Relaxed structures from a DFT study of these cases:
- butanethiol adsorbed on hydroxylated wurtzite ZnO(0001), with 5.6 bridging OH per nm²
- the reaction OH* + BuSH → SBu* + H2O (BuSH = butanethiol) on hydroxylated wurtzite ZnO(0001), with 5.6 bridging OH per nm²
- the reaction BuSH → SBu* + H* (by S-H scission; BuSH = butanethiol) on hydroxylated wurtzite ZnO(0001), with 5.6 bridging OH per nm²

They can include metastable forms and reference structures, such as a clean host or a free molecule. Learned potentials proposed many of the starting structures, and made any amorphous part.

A slab (C4H22O54SZn48), relaxed in r2SCAN+rVV10 with the first 54 atoms held:
129
Lattice="11.174 0 0 -5.587 9.677 0 0 0 32.5" pbc="T T F"
H 0.863 1.576 6
H 6.45 1.576 6
H 0.863 4.802 6
H 6.45 4.802 6
H 0.863 8.027 6
H 6.45 8.027 6
O 0.86 1.577 6.964
O 6.447 1.577 6.964
O 3.672 3.197 6.997
O 9.259 3.197 6.997
O 0.86 4.803 6.964
O 6.447 4.803 6.964
O -1.915 6.423 6.997
O 3.672 6.423 6.997
O 0.86 8.028 6.964
O 6.447 8.029 6.964
O -1.915 9.648 6.997
O 3.672 9.648 6.997
Zn 4.475 1.585 7.592
Zn 10.062 1.585 7.592
Zn 1.898 3.19 7.626
Zn 7.486 3.19 7.626
Zn -1.112 4.81 7.592
Zn 4.475 4.81 7.592
Zn -3.688 6.416 7.626
Zn 1.898 6.416 7.626
Zn -1.112 8.036 7.592
Zn 4.475 8.036 7.592
Zn -3.688 9.642 7.626
Zn 1.898 9.642 7.626
O 4.606 1.587 9.586
O 10.193 1.587 9.586
O 1.752 3.179 9.559
O 7.339 3.179 9.559
O -0.981 4.812 9.586
O 4.606 4.812 9.586
O 1.752 6.405 9.559
O 7.339 6.405 9.559
O -0.981 8.038 9.586
O 4.606 8.038 9.586
O -3.836 9.63 9.559
O 1.752 9.63 9.559
Zn 3.638 3.2 10.166
Zn 9.225 3.2 10.166
Zn -1.949 6.425 10.166
Zn 3.638 6.425 10.166
Zn -1.949 9.651 10.166
Zn 3.638 9.651 10.166
Zn 0.864 1.565 10.272
Zn 6.451 1.565 10.272
Zn 0.864 4.791 10.272
Zn 6.451 4.79 10.272
Zn 0.864 8.016 10.272
Zn 6.451 8.016 10.272
O 3.613 3.165 12.121
O 9.168 3.178 12.139
O 3.575 6.391 12.113
O -1.993 9.638 12.12
O 3.592 9.625 12.12
O 0.874 1.61 12.229
O 6.474 1.579 12.237
O 0.87 4.826 12.223
O 6.493 4.802 12.229
O -1.998 6.427 12.151
O 0.861 8.038 12.237
O 6.48 8.028 12.23
Zn 4.565 1.552 12.73
Zn 10.129 1.56 12.689
Zn -1.042 4.798 12.688
Zn 4.572 4.794 12.662
Zn 4.552 8.003 12.653
Zn -1.042 8.045 12.756
Zn 1.809 3.233 12.892
Zn 1.78 6.435 12.947
Zn -3.793 9.664 12.901
Zn 7.364 3.186 12.978
Zn 7.367 6.412 12.965
Zn 1.791 9.641 12.951
O 10.121 1.489 14.632
O 4.56 4.745 14.574
O -1.076 4.756 14.625
O 4.548 7.913 14.568
O 4.527 1.497 14.658
O -1.113 8.058 14.7
O 1.748 0.061 14.886
O 1.847 3.297 14.894
O 1.795 6.447 14.938
O 1.856 9.633 14.931
O 7.383 3.188 14.993
O 7.353 6.435 15.006
Zn 0.749 1.721 15.348
Zn 9.3 3.121 15.329
Zn 3.752 3.15 15.313
Zn 3.703 6.333 15.334
Zn -1.874 6.385 15.311
Zn 3.761 9.525 15.343
Zn 6.311 8.101 15.399
Zn -1.924 9.653 15.528
Zn 6.294 1.542 15.583
Zn 0.687 4.84 15.551
Zn 6.239 4.808 15.6
Zn 0.697 8.047 15.572
O -0.241 3.072 16.652
O 5.261 3.135 16.73
O -0.259 6.336 16.7
O -0.1 9.599 16.749
O 5.199 9.183 16.839
O 5.039 6.186 16.852
H -2.443 7.4 17.445
H 4.904 8.429 17.37
H 1.14 0.16 17.555
H -0.303 2.885 17.593
H 4.74 5.634 17.581
H 5.082 3.001 17.665
H -2.354 4.827 17.656
H -0.356 6.245 17.652
H -0.122 9.594 17.709
S 2.432 0.532 17.904
H -4.12 7.376 17.985
H 7.128 4.852 18.174
C -3.084 7.448 18.334
C 8.161 4.926 18.525
C -2.85 8.786 19.009
H 8.355 4.074 19.181
C -2.779 6.255 19.235
H -1.811 8.883 19.337
H -1.741 6.314 19.587
H -3.484 8.906 19.89
H -3.405 6.31 20.133

A slab (C4H22O54SZn48), relaxed in r2SCAN+rVV10 with the first 54 atoms held:
129
Lattice="11.174 0 0 -5.587 9.677 0 0 0 32.5" pbc="T T F"
H 0.863 1.576 6
H 6.45 1.576 6
H 0.863 4.802 6
H 6.45 4.802 6
H 0.863 8.027 6
H 6.45 8.027 6
O 0.86 1.577 6.964
O 6.447 1.577 6.964
O 3.672 3.197 6.997
O 9.259 3.197 6.997
O 0.86 4.803 6.964
O 6.447 4.803 6.964
O -1.915 6.423 6.997
O 3.672 6.423 6.997
O 0.86 8.028 6.964
O 6.447 8.029 6.964
O -1.915 9.648 6.997
O 3.672 9.648 6.997
Zn 4.475 1.585 7.592
Zn 10.062 1.585 7.592
Zn 1.898 3.19 7.626
Zn 7.486 3.19 7.626
Zn -1.112 4.81 7.592
Zn 4.475 4.81 7.592
Zn -3.688 6.416 7.626
Zn 1.898 6.416 7.626
Zn -1.112 8.036 7.592
Zn 4.475 8.036 7.592
Zn -3.688 9.642 7.626
Zn 1.898 9.642 7.626
O 4.606 1.587 9.586
O 10.193 1.587 9.586
O 1.752 3.179 9.559
O 7.339 3.179 9.559
O -0.981 4.812 9.586
O 4.606 4.812 9.586
O 1.752 6.405 9.559
O 7.339 6.405 9.559
O -0.981 8.038 9.586
O 4.606 8.038 9.586
O -3.836 9.63 9.559
O 1.752 9.63 9.559
Zn 3.638 3.2 10.166
Zn 9.225 3.2 10.166
Zn -1.949 6.425 10.166
Zn 3.638 6.425 10.166
Zn -1.949 9.651 10.166
Zn 3.638 9.651 10.166
Zn 0.864 1.565 10.272
Zn 6.451 1.565 10.272
Zn 0.864 4.791 10.272
Zn 6.451 4.79 10.272
Zn 0.864 8.016 10.272
Zn 6.451 8.016 10.272
O 3.616 3.228 12.11
O 9.228 3.19 12.134
O -1.966 6.372 12.144
O 3.617 6.439 12.127
O 9.171 0.009 12.172
O 0.877 1.537 12.237
O 6.395 1.576 12.206
O 0.893 4.848 12.206
O 6.464 4.788 12.224
O 0.854 8.016 12.209
O 6.496 7.987 12.241
O -1.992 9.658 12.15
Zn -1.049 8.018 12.707
Zn 4.574 8.042 12.671
Zn 4.506 1.623 12.787
Zn 10.169 1.616 12.788
Zn 1.794 3.213 12.839
Zn 7.391 3.151 12.847
Zn -0.983 4.783 12.797
Zn 4.555 4.821 12.752
Zn 1.81 6.442 12.94
Zn 7.41 6.361 12.933
Zn -3.793 9.607 12.942
Zn 1.701 9.646 12.865
O -1.116 8.004 14.633
O 4.591 8.159 14.616
O 4.386 1.698 14.72
O -0.898 4.692 14.732
O 4.584 4.902 14.685
O 10.184 1.584 14.796
O 7.411 3.051 14.786
O 1.76 3.215 14.753
O 1.893 6.576 14.903
O 1.666 9.671 14.861
Zn 9.135 0.011 14.988
O 7.457 6.27 14.963
O -3.818 9.537 14.996
Zn -1.871 9.654 15.34
Zn 0.887 1.599 15.368
Zn 6.399 4.63 15.395
Zn -1.779 6.312 15.38
Zn 3.777 6.523 15.416
Zn 9.239 3.199 15.505
Zn 3.623 3.381 15.536
Zn 6.368 7.875 15.453
Zn 6.191 1.611 15.566
Zn 0.951 4.92 15.588
Zn 0.647 8.051 15.576
O 5.509 3.292 16.707
O -0.202 6.438 16.69
O -0.303 9.667 16.695
O 5.182 6.995 16.826
O 2.389 4.275 16.974
H 8.26 0.786 17.157
O 0.977 2.075 17.367
H 1.57 2.886 17.372
H 5.527 6.362 17.462
H 0.096 2.46 17.613
H -0.326 6.339 17.638
H 2.026 8.023 17.599
H -0.443 9.653 17.646
H 5.502 3.336 17.666
S -1.77 3.605 17.749
H 2.697 4.82 17.705
H 9.727 0.676 18.135
C 8.654 0.898 18.18
H 7.37 2.579 18.544
H 3.554 7.854 18.453
C 8.431 2.332 18.633
C 2.506 8.134 18.579
C 2.372 9.562 19.086
H 6.901 0.155 19.181
H 2.027 7.418 19.251
H 8.702 2.429 19.688
H 2.798 9.638 20.092

A slab (C4H22O54SZn48), relaxed in r2SCAN+rVV10 with the first 54 atoms held:
129
Lattice="11.174 0 0 -5.587 9.677 0 0 0 32.5" pbc="T T F"
H 0.863 1.576 6
H 6.45 1.576 6
H 0.863 4.802 6
H 6.45 4.802 6
H 0.863 8.027 6
H 6.45 8.027 6
O 0.86 1.577 6.964
O 6.447 1.577 6.964
O 3.672 3.197 6.997
O 9.259 3.197 6.997
O 0.86 4.803 6.964
O 6.447 4.803 6.964
O -1.915 6.423 6.997
O 3.672 6.423 6.997
O 0.86 8.028 6.964
O 6.447 8.029 6.964
O -1.915 9.648 6.997
O 3.672 9.648 6.997
Zn 4.475 1.585 7.592
Zn 10.062 1.585 7.592
Zn 1.898 3.19 7.626
Zn 7.486 3.19 7.626
Zn -1.112 4.81 7.592
Zn 4.475 4.81 7.592
Zn -3.688 6.416 7.626
Zn 1.898 6.416 7.626
Zn -1.112 8.036 7.592
Zn 4.475 8.036 7.592
Zn -3.688 9.642 7.626
Zn 1.898 9.642 7.626
O 4.606 1.587 9.586
O 10.193 1.587 9.586
O 1.752 3.179 9.559
O 7.339 3.179 9.559
O -0.981 4.812 9.586
O 4.606 4.812 9.586
O 1.752 6.405 9.559
O 7.339 6.405 9.559
O -0.981 8.038 9.586
O 4.606 8.038 9.586
O -3.836 9.63 9.559
O 1.752 9.63 9.559
Zn 3.638 3.2 10.166
Zn 9.225 3.2 10.166
Zn -1.949 6.425 10.166
Zn 3.638 6.425 10.166
Zn -1.949 9.651 10.166
Zn 3.638 9.651 10.166
Zn 0.864 1.565 10.272
Zn 6.451 1.565 10.272
Zn 0.864 4.791 10.272
Zn 6.451 4.79 10.272
Zn 0.864 8.016 10.272
Zn 6.451 8.016 10.272
O 3.578 3.191 12.134
O 9.179 3.183 12.127
O -2.009 6.422 12.121
O 3.58 6.417 12.13
O -2.004 9.65 12.128
O 3.588 9.652 12.13
O 0.892 1.572 12.224
O 6.467 1.572 12.232
O 0.888 4.807 12.228
O 6.469 4.797 12.231
O 0.892 8.027 12.231
O 6.469 8.025 12.227
Zn 4.554 1.581 12.692
Zn 10.159 1.577 12.702
Zn -1.032 4.808 12.661
Zn 4.552 4.805 12.678
Zn -1.029 8.034 12.663
Zn 4.554 8.033 12.677
Zn 7.375 3.183 12.941
Zn 7.364 6.414 12.948
Zn 1.767 3.187 12.956
Zn 1.78 6.415 12.965
Zn -3.81 9.637 12.958
Zn 1.787 9.64 12.955
O 4.537 1.588 14.632
O 10.178 1.578 14.631
O -1.064 4.819 14.582
O 4.527 4.798 14.613
O -1.051 8.032 14.585
O 4.524 8.027 14.603
O 7.407 3.181 14.941
O 1.772 3.206 14.959
O 1.792 6.422 14.983
O 7.375 6.405 14.954
O -3.786 9.615 14.955
O 1.811 9.649 14.964
Zn 3.689 3.196 15.281
Zn 9.322 3.189 15.294
Zn -1.886 6.427 15.296
Zn 3.715 6.418 15.32
Zn -1.875 9.632 15.303
Zn 3.73 9.654 15.313
Zn 0.648 4.812 15.55
Zn 6.279 4.784 15.534
Zn 6.289 1.577 15.56
Zn 0.67 8.04 15.558
Zn 6.259 8.02 15.559
Zn 0.729 1.564 15.653
O -0.353 3.244 16.722
O 5.347 3.175 16.721
O -0.357 6.43 16.695
O 5.28 6.404 16.698
O -0.3 9.618 16.694
O 5.273 9.623 16.711
H 2.171 4.311 17.431
H 3.821 1.959 17.624
H -0.582 3.372 17.646
H -0.515 6.478 17.642
H 5.146 6.464 17.647
H -0.445 9.554 17.642
H 5.416 3.343 17.665
H 2.12 6.869 17.729
H 5.153 9.596 17.664
S 2.608 1.473 17.986
C 2.47 4.246 18.484
H 3.56 4.361 18.497
C 2.287 6.752 18.803
C 2.089 2.881 19.027
H 3.354 6.891 18.997
H 1.003 2.784 19.088
H 0.733 5.3 19.158
C 1.821 5.38 19.27
H 1.752 7.556 19.313
H 2.491 2.738 20.033
H 2.032 5.256 20.338

A slab (C4H22O54SZn48), relaxed in r2SCAN+rVV10 with the first 54 atoms held:
129
Lattice="11.174 0 0 -5.587 9.677 0 0 0 32.5" pbc="T T F"
H 0.863 1.576 6
H 6.45 1.576 6
H 0.863 4.802 6
H 6.45 4.802 6
H 0.863 8.027 6
H 6.45 8.027 6
O 0.86 1.577 6.964
O 6.447 1.577 6.964
O 3.672 3.197 6.997
O 9.259 3.197 6.997
O 0.86 4.803 6.964
O 6.447 4.803 6.964
O -1.915 6.423 6.997
O 3.672 6.423 6.997
O 0.86 8.028 6.964
O 6.447 8.029 6.964
O -1.915 9.648 6.997
O 3.672 9.648 6.997
Zn 4.475 1.585 7.592
Zn 10.062 1.585 7.592
Zn 1.898 3.19 7.626
Zn 7.486 3.19 7.626
Zn -1.112 4.81 7.592
Zn 4.475 4.81 7.592
Zn -3.688 6.416 7.626
Zn 1.898 6.416 7.626
Zn -1.112 8.036 7.592
Zn 4.475 8.036 7.592
Zn -3.688 9.642 7.626
Zn 1.898 9.642 7.626
O 4.606 1.587 9.586
O 10.193 1.587 9.586
O 1.752 3.179 9.559
O 7.339 3.179 9.559
O -0.981 4.812 9.586
O 4.606 4.812 9.586
O 1.752 6.405 9.559
O 7.339 6.405 9.559
O -0.981 8.038 9.586
O 4.606 8.038 9.586
O -3.836 9.63 9.559
O 1.752 9.63 9.559
Zn 3.638 3.2 10.166
Zn 9.225 3.2 10.166
Zn -1.949 6.425 10.166
Zn 3.638 6.425 10.166
Zn -1.949 9.651 10.166
Zn 3.638 9.651 10.166
Zn 0.864 1.565 10.272
Zn 6.451 1.565 10.272
Zn 0.864 4.791 10.272
Zn 6.451 4.79 10.272
Zn 0.864 8.016 10.272
Zn 6.451 8.016 10.272
O 3.61 3.218 12.103
O 9.206 3.192 12.142
O -1.951 6.37 12.135
O 3.616 6.44 12.133
O -1.992 9.655 12.147
O 9.177 -0.001 12.184
O 0.869 1.538 12.237
O 6.407 1.59 12.212
O 0.893 4.846 12.207
O 6.462 4.787 12.211
O 0.86 8.023 12.209
O 6.49 7.988 12.244
Zn 4.56 4.809 12.735
Zn -1.045 8.017 12.7
Zn 4.575 8.037 12.692
Zn 4.513 1.62 12.777
Zn 10.16 1.624 12.784
Zn 1.795 3.211 12.84
Zn -0.984 4.775 12.797
Zn 7.374 3.174 12.904
Zn 7.419 6.349 12.908
Zn 1.804 6.443 12.936
Zn -3.793 9.611 12.933
Zn 1.699 9.655 12.869
O -1.1 8.003 14.625
O 4.389 1.678 14.705
O -0.888 4.682 14.733
O 4.564 4.864 14.654
O 4.596 8.135 14.666
O 10.168 1.591 14.793
O 7.369 3.121 14.847
O 1.758 3.203 14.753
O 7.257 0.01 14.87
O 7.496 6.271 14.903
O 1.88 6.58 14.906
Zn 9.139 0.007 14.981
O -3.822 9.536 14.992
Zn -1.869 9.646 15.325
Zn 0.873 1.596 15.362
Zn -1.766 6.31 15.363
Zn 3.767 6.473 15.367
Zn 6.41 7.843 15.397
Zn 9.216 3.213 15.51
Zn 3.618 3.356 15.53
Zn 6.186 1.635 15.568
Zn 6.334 4.724 15.553
Zn 0.947 4.912 15.591
Zn 0.647 8.063 15.585
O 5.434 3.25 16.732
O -0.206 6.438 16.698
O 5.407 6.564 16.678
O -0.308 9.655 16.696
O 2.365 4.267 16.976
H 8.571 0.688 17.137
O 0.965 2.057 17.366
H 1.554 2.872 17.372
H 2.496 7.911 17.489
H 0.082 2.438 17.616
H -0.356 6.325 17.641
H 5.39 6.644 17.635
H -0.479 9.634 17.641
H 5.348 3.302 17.687
H 2.671 4.813 17.707
S -1.78 3.56 17.771
C 8.762 0.84 18.212
H 7.327 2.437 18.298
H 9.837 0.692 18.364
C 8.374 2.266 18.565
C 2.714 8.052 18.556
H 3.775 7.836 18.702
H 1.318 9.661 18.867
C 2.389 9.472 18.995
H 2.134 7.308 19.106
H 8.47 2.418 19.644
H 2.601 9.587 20.063

A slab (C4H22O54SZn48), relaxed in r2SCAN+rVV10 with the first 54 atoms held:
129
Lattice="11.174 0 0 -5.587 9.677 0 0 0 32.5" pbc="T T F"
H 0.863 1.576 6
H 6.45 1.576 6
H 0.863 4.802 6
H 6.45 4.802 6
H 0.863 8.027 6
H 6.45 8.027 6
O 0.86 1.577 6.964
O 6.447 1.577 6.964
O 3.672 3.197 6.997
O 9.259 3.197 6.997
O 0.86 4.803 6.964
O 6.447 4.803 6.964
O -1.915 6.423 6.997
O 3.672 6.423 6.997
O 0.86 8.028 6.964
O 6.447 8.029 6.964
O -1.915 9.648 6.997
O 3.672 9.648 6.997
Zn 4.475 1.585 7.592
Zn 10.062 1.585 7.592
Zn 1.898 3.19 7.626
Zn 7.486 3.19 7.626
Zn -1.112 4.81 7.592
Zn 4.475 4.81 7.592
Zn -3.688 6.416 7.626
Zn 1.898 6.416 7.626
Zn -1.112 8.036 7.592
Zn 4.475 8.036 7.592
Zn -3.688 9.642 7.626
Zn 1.898 9.642 7.626
O 4.606 1.587 9.586
O 10.193 1.587 9.586
O 1.752 3.179 9.559
O 7.339 3.179 9.559
O -0.981 4.812 9.586
O 4.606 4.812 9.586
O 1.752 6.405 9.559
O 7.339 6.405 9.559
O -0.981 8.038 9.586
O 4.606 8.038 9.586
O -3.836 9.63 9.559
O 1.752 9.63 9.559
Zn 3.638 3.2 10.166
Zn 9.225 3.2 10.166
Zn -1.949 6.425 10.166
Zn 3.638 6.425 10.166
Zn -1.949 9.651 10.166
Zn 3.638 9.651 10.166
Zn 0.864 1.565 10.272
Zn 6.451 1.565 10.272
Zn 0.864 4.791 10.272
Zn 6.451 4.79 10.272
Zn 0.864 8.016 10.272
Zn 6.451 8.016 10.272
O 3.608 3.161 12.138
O 9.157 3.199 12.128
O 3.573 6.395 12.124
O -2.003 9.637 12.143
O 3.611 9.635 12.11
O 0.88 1.61 12.219
O 6.46 1.587 12.227
O 0.889 4.809 12.23
O 6.486 4.804 12.232
O -1.983 6.444 12.152
O 0.863 8.026 12.231
O 6.471 8.003 12.217
Zn 10.136 1.587 12.661
Zn -1.029 4.806 12.671
Zn 4.567 4.792 12.672
Zn 4.555 8.007 12.658
Zn 4.564 1.554 12.75
Zn -1.028 8.051 12.772
Zn 1.804 3.209 12.944
Zn -3.841 9.644 12.885
Zn 1.794 9.645 12.896
Zn 7.358 3.185 12.975
Zn 1.774 6.429 12.96
Zn 7.38 6.41 12.969
O 10.114 1.571 14.588
O -1.045 4.785 14.601
O 4.552 4.757 14.596
O 4.533 7.963 14.577
O 4.551 1.476 14.7
O -1.041 8.097 14.743
O 1.875 9.653 14.842
O -3.931 9.668 14.862
O 1.84 3.227 14.955
O 7.377 3.182 14.987
O 1.791 6.447 14.966
O 7.411 6.425 14.984
Zn 3.759 3.147 15.343
Zn 9.292 3.176 15.306
Zn -1.827 6.405 15.322
Zn 3.705 6.362 15.294
Zn -2.042 9.633 15.335
Zn 3.758 9.604 15.265
Zn 0.68 1.646 15.467
Zn 6.243 8.008 15.538
Zn 6.323 1.509 15.632
Zn 0.693 4.821 15.566
Zn 6.269 4.791 15.586
Zn 0.765 8.104 15.615
O -0.295 3.129 16.677
O 5.279 3.164 16.729
O -0.282 6.323 16.723
O 5.245 6.35 16.698
O 5.262 9.521 16.741
O 0.366 9.613 16.991
H -2.863 7.181 17.345
H -0.403 3.005 17.624
H 5.085 6.258 17.64
H 4.954 9.303 17.626
H 1.716 0.256 17.666
S 3.063 0.424 17.729
H 5.097 3.06 17.667
H 8.447 4.716 17.678
H -0.425 6.159 17.658
H 0.981 9.626 17.731
C -3.002 7.422 18.405
H 6.917 4.939 18.523
H -4.068 7.65 18.519
H -1.102 8.45 18.538
C 8 4.903 18.661
C -2.158 8.633 18.749
H 8.23 4.045 19.296
C -2.641 6.201 19.252
H -1.55 6.137 19.351
H -2.272 8.917 19.798
H -3.02 6.339 20.27

A slab (C4H22O54SZn48), relaxed in r2SCAN+rVV10 with the first 54 atoms held:
129
Lattice="11.174 0 0 -5.587 9.677 0 0 0 32.5" pbc="T T F"
H 0.863 1.576 6
H 6.45 1.576 6
H 0.863 4.802 6
H 6.45 4.802 6
H 0.863 8.027 6
H 6.45 8.027 6
O 0.86 1.577 6.964
O 6.447 1.577 6.964
O 3.672 3.197 6.997
O 9.259 3.197 6.997
O 0.86 4.803 6.964
O 6.447 4.803 6.964
O -1.915 6.423 6.997
O 3.672 6.423 6.997
O 0.86 8.028 6.964
O 6.447 8.029 6.964
O -1.915 9.648 6.997
O 3.672 9.648 6.997
Zn 4.475 1.585 7.592
Zn 10.062 1.585 7.592
Zn 1.898 3.19 7.626
Zn 7.486 3.19 7.626
Zn -1.112 4.81 7.592
Zn 4.475 4.81 7.592
Zn -3.688 6.416 7.626
Zn 1.898 6.416 7.626
Zn -1.112 8.036 7.592
Zn 4.475 8.036 7.592
Zn -3.688 9.642 7.626
Zn 1.898 9.642 7.626
O 4.606 1.587 9.586
O 10.193 1.587 9.586
O 1.752 3.179 9.559
O 7.339 3.179 9.559
O -0.981 4.812 9.586
O 4.606 4.812 9.586
O 1.752 6.405 9.559
O 7.339 6.405 9.559
O -0.981 8.038 9.586
O 4.606 8.038 9.586
O -3.836 9.63 9.559
O 1.752 9.63 9.559
Zn 3.638 3.2 10.166
Zn 9.225 3.2 10.166
Zn -1.949 6.425 10.166
Zn 3.638 6.425 10.166
Zn -1.949 9.651 10.166
Zn 3.638 9.651 10.166
Zn 0.864 1.565 10.272
Zn 6.451 1.565 10.272
Zn 0.864 4.791 10.272
Zn 6.451 4.79 10.272
Zn 0.864 8.016 10.272
Zn 6.451 8.016 10.272
O 3.603 3.152 12.15
O 9.19 3.186 12.104
O -1.982 6.437 12.142
O 3.6 6.396 12.119
O -2.004 9.605 12.147
O 3.579 9.621 12.116
O 0.891 1.595 12.216
O 6.439 1.602 12.246
O 0.897 4.801 12.225
O 6.474 4.844 12.219
O 6.472 8.02 12.218
O 0.868 8.047 12.256
Zn 10.149 1.562 12.648
Zn -1.03 4.808 12.665
Zn 4.566 4.784 12.684
Zn 4.568 8.015 12.687
Zn 4.525 1.524 12.762
Zn -1.04 8.027 12.814
Zn 7.388 3.235 12.877
Zn 1.799 6.42 12.901
Zn -3.829 9.64 12.941
Zn 1.788 9.676 12.912
Zn 1.79 3.192 12.95
Zn 7.39 6.439 12.984
O 10.088 1.504 14.553
O -1.028 4.743 14.578
O 4.543 4.728 14.613
O 4.515 7.973 14.6
O 4.495 1.409 14.727
O -0.992 8.001 14.782
O 1.656 0.007 14.901
O 7.435 3.289 14.854
O 1.828 6.425 14.911
O 7.367 0.088 14.956
O 1.802 3.222 14.978
O 7.434 6.447 14.974
Zn 3.742 3.118 15.329
Zn 9.324 3.134 15.303
Zn 3.742 6.357 15.322
Zn 3.718 9.591 15.333
Zn 6.335 1.738 15.367
Zn -1.829 6.334 15.431
Zn 0.863 8.088 15.393
Zn 0.644 1.614 15.502
Zn 0.731 4.836 15.456
Zn -2.05 9.541 15.528
Zn 6.305 4.851 15.555
Zn 6.257 8.041 15.634
O 5.441 3.125 16.637
O 5.292 6.357 16.687
O -0.489 2.871 16.793
O 5.114 9.491 16.784
O -0.396 5.811 16.897
H 2.947 2.112 17.288
H 0.346 7.066 17.447
O 0.787 7.983 17.434
H -0.779 2.236 17.459
H -0.67 5.077 17.46
H 5.33 3 17.582
H 2.543 4.538 17.57
H 5.196 6.305 17.642
S -2.215 8.894 17.72
H 4.865 9.186 17.661
H 0.063 8.559 17.758
H 1.349 0.445 18.17
C 2.912 1.908 18.37
C 2.37 0.504 18.555
H 3.952 1.936 18.718
H 1.053 2.917 18.737
C 2.602 4.396 18.657
H 3.649 4.535 18.944
C 2.1 3.009 19.04
H 2.016 5.191 19.119
H 2.348 0.24 19.615
H 2.135 2.885 20.127

A slab (H12O54Zn48), relaxed in r2SCAN+rVV10 with the first 54 atoms held:
114
Lattice="11.174 0 0 -5.587 9.677 0 0 0 32.5" pbc="T T F"
H 0.863 1.576 6
H 6.45 1.576 6
H 0.863 4.802 6
H 6.45 4.802 6
H 0.863 8.027 6
H 6.45 8.027 6
O 0.86 1.577 6.964
O 6.447 1.577 6.964
O 3.672 3.197 6.997
O 9.259 3.197 6.997
O 0.86 4.803 6.964
O 6.447 4.803 6.964
O -1.915 6.423 6.997
O 3.672 6.423 6.997
O 0.86 8.028 6.964
O 6.447 8.029 6.964
O -1.915 9.648 6.997
O 3.672 9.648 6.997
Zn 4.475 1.585 7.592
Zn 10.062 1.585 7.592
Zn 1.898 3.19 7.626
Zn 7.486 3.19 7.626
Zn -1.112 4.81 7.592
Zn 4.475 4.81 7.592
Zn -3.688 6.416 7.626
Zn 1.898 6.416 7.626
Zn -1.112 8.036 7.592
Zn 4.475 8.036 7.592
Zn -3.688 9.642 7.626
Zn 1.898 9.642 7.626
O 4.606 1.587 9.586
O 10.193 1.587 9.586
O 1.752 3.179 9.559
O 7.339 3.179 9.559
O -0.981 4.812 9.586
O 4.606 4.812 9.586
O 1.752 6.405 9.559
O 7.339 6.405 9.559
O -0.981 8.038 9.586
O 4.606 8.038 9.586
O -3.836 9.63 9.559
O 1.752 9.63 9.559
Zn 3.638 3.2 10.166
Zn 9.225 3.2 10.166
Zn -1.949 6.425 10.166
Zn 3.638 6.425 10.166
Zn -1.949 9.651 10.166
Zn 3.638 9.651 10.166
Zn 0.864 1.565 10.272
Zn 6.451 1.565 10.272
Zn 0.864 4.791 10.272
Zn 6.451 4.79 10.272
Zn 0.864 8.016 10.272
Zn 6.451 8.016 10.272
O 3.581 3.193 12.127
O 9.168 3.193 12.126
O -2.006 6.418 12.126
O 3.582 6.419 12.127
O -2.005 9.644 12.126
O 3.582 9.644 12.127
O 0.888 1.575 12.23
O 6.474 1.575 12.23
O 0.887 4.8 12.23
O 6.474 4.8 12.23
O 0.888 8.026 12.23
O 6.474 8.026 12.23
Zn 4.557 1.581 12.675
Zn 10.144 1.581 12.675
Zn -1.03 4.805 12.675
Zn 4.556 4.806 12.676
Zn -1.03 8.031 12.675
Zn 4.557 8.032 12.677
Zn 1.78 3.187 12.959
Zn 7.367 3.188 12.959
Zn 1.781 6.413 12.957
Zn 7.367 6.413 12.958
Zn -3.807 9.639 12.957
Zn 1.78 9.64 12.958
O 4.533 1.58 14.6
O 10.12 1.581 14.601
O -1.054 4.805 14.6
O 4.533 4.805 14.602
O -1.052 8.029 14.601
O 4.534 8.032 14.603
O 1.796 3.187 14.968
O 7.383 3.189 14.967
O 1.797 6.414 14.966
O 7.385 6.414 14.966
O -3.788 9.638 14.965
O 1.797 9.64 14.966
Zn 3.713 3.192 15.306
Zn 9.3 3.193 15.308
Zn -1.873 6.417 15.307
Zn 3.714 6.419 15.307
Zn -1.872 9.643 15.305
Zn 3.714 9.645 15.305
Zn 0.674 1.574 15.568
Zn 6.26 1.577 15.569
Zn 0.673 4.801 15.566
Zn 6.261 4.803 15.568
Zn 0.677 8.027 15.561
Zn 6.264 8.028 15.567
O -0.315 3.194 16.698
O 5.275 3.196 16.697
O -0.313 6.418 16.698
O 5.277 6.421 16.697
O -0.312 9.65 16.696
O 5.281 9.651 16.695
H 10.742 0.002 17.647
H -0.448 3.213 17.649
H 5.144 3.202 17.649
H -0.446 6.421 17.649
H 5.146 6.432 17.648
H -0.448 9.656 17.647
